Relaxed surfaces of C9Ti10Sn2 (P-3m1)

Miller indices refer to the conventional cell with roughly a = 3.1 Å, c = 29.4 Å. A slab's termination, or an adsorbate's site, needn't be the most stable one. Unless it was free, the lattice is the bulk crystal's, which may come from another functional.

A (01-18) slab (45 C, 10 Sn and 50 Ti atoms), relaxed in r2SCAN with the first 23 atoms held:
105
Lattice="3.09 0 0 0 36.7707 0 0 0 24.5479" pbc="T T F"
Sn 0 17.534 10.671
Sn 1.545 14.563 11.701
Ti 0 21.558 12.178
Ti 0 24.562 12.221
Ti 0 27.587 12.249
C 1.545 1.495 12.282
Ti 0 3.024 12.284
C 1.545 4.551 12.288
Ti 0 6.068 12.299
C 1.545 7.616 12.288
Ti 0 9.093 12.327
C 1.545 10.712 12.265
C 1.545 22.943 12.283
C 1.545 26.039 12.26
C 1.545 29.104 12.26
Ti 0 30.631 12.264
C 1.545 32.16 12.266
Ti 0 33.684 12.271
C 1.545 35.213 12.274
Ti 0 36.741 12.277
Ti 0 12.097 12.37
Sn 1.545 19.092 12.847
Sn 0 16.121 13.877
Sn 1.545 11.283 7.127
C 1.545 1.464 7.939
C 1.545 4.498 7.94
C 1.545 7.538 7.908
Ti 0 18.595 7.939
C 1.545 19.902 7.866
C 1.545 23.001 7.882
C 1.545 26.066 7.901
C 1.545 29.12 7.912
C 1.545 32.163 7.923
C 1.545 35.2 7.932
Ti 0 2.968 8.049
Ti 0 8.861 8.002
Ti 0 21.576 7.997
Ti 0 24.565 8.021
Ti 0 27.589 8.023
Ti 0 30.631 8.024
Ti 0 33.68 8.029
Ti 0 36.721 8.038
Ti 0 5.943 8.053
Sn 1.545 15.98 8.284
Sn 0 12.974 9.23
Ti 1.545 20.049 9.996
Ti 1.545 1.474 10.144
C 0 3.001 10.118
C 0 6.047 10.117
C 0 9.14 10.066
C 0 21.455 10.096
Ti 1.545 23.042 10.097
C 0 24.536 10.088
Ti 1.545 26.066 10.117
C 0 27.588 10.089
Ti 1.545 29.105 10.12
C 0 30.635 10.095
Ti 1.545 32.153 10.126
C 0 33.682 10.103
Ti 1.545 35.202 10.134
C 0 36.728 10.111
Ti 1.545 4.508 10.158
Ti 1.545 7.526 10.161
Ti 1.545 10.51 10.167
Ti 1.545 1.502 14.422
Ti 1.545 4.549 14.428
Ti 1.545 7.589 14.431
Ti 1.545 23.145 14.381
Ti 1.545 26.128 14.387
C 0 27.607 14.431
Ti 1.545 29.147 14.389
C 0 30.654 14.43
Ti 1.545 32.18 14.404
C 0 33.697 14.437
Ti 1.545 35.224 14.414
C 0 36.744 14.445
C 0 3.02 14.453
C 0 6.067 14.459
C 0 9.119 14.46
Ti 1.545 10.613 14.451
C 0 12.199 14.452
C 0 24.514 14.482
Ti 1.545 13.606 14.552
Sn 0 20.681 15.318
Sn 1.545 17.675 16.264
Ti 0 3.023 16.524
Ti 0 6.066 16.525
Ti 0 9.09 16.527
Ti 0 24.794 16.546
Ti 0 27.712 16.495
Ti 0 30.686 16.499
Ti 0 33.704 16.51
Ti 0 36.745 16.519
C 1.545 1.492 16.625
C 1.545 4.535 16.636
C 1.545 7.589 16.647
Ti 0 12.079 16.551
Ti 0 15.06 16.609
C 1.545 26.116 16.64
C 1.545 29.157 16.608
C 1.545 32.191 16.609
C 1.545 35.226 16.616
C 1.545 10.654 16.666
C 1.545 13.753 16.682
Sn 1.545 22.371 17.421

A (0001) slab (9 C, 2 Sn and 10 Ti atoms), relaxed in r2SCAN:
21
Lattice="3.09 0 0 -1.545 2.676 0 0 0 41.5804" pbc="T T F"
Sn 1.545 0.892 7.228
Ti 0 0 9.749
C 0 1.784 10.798
Ti 1.545 0.892 12.159
C 0 0 13.336
Ti 0 1.784 14.601
C 1.545 0.892 15.829
Ti 0 0 17.068
C 0 1.784 18.312
Ti 1.545 0.892 19.548
C 0 0 20.79
Ti 0 1.784 22.033
C 1.545 0.892 23.269
Ti 0 0 24.513
C 0 1.784 25.751
Ti 1.545 0.892 26.979
C 0 0 28.245
Ti 0 1.784 29.421
C 1.545 0.892 30.782
Ti 0 0 31.831
Sn 0 1.784 34.352
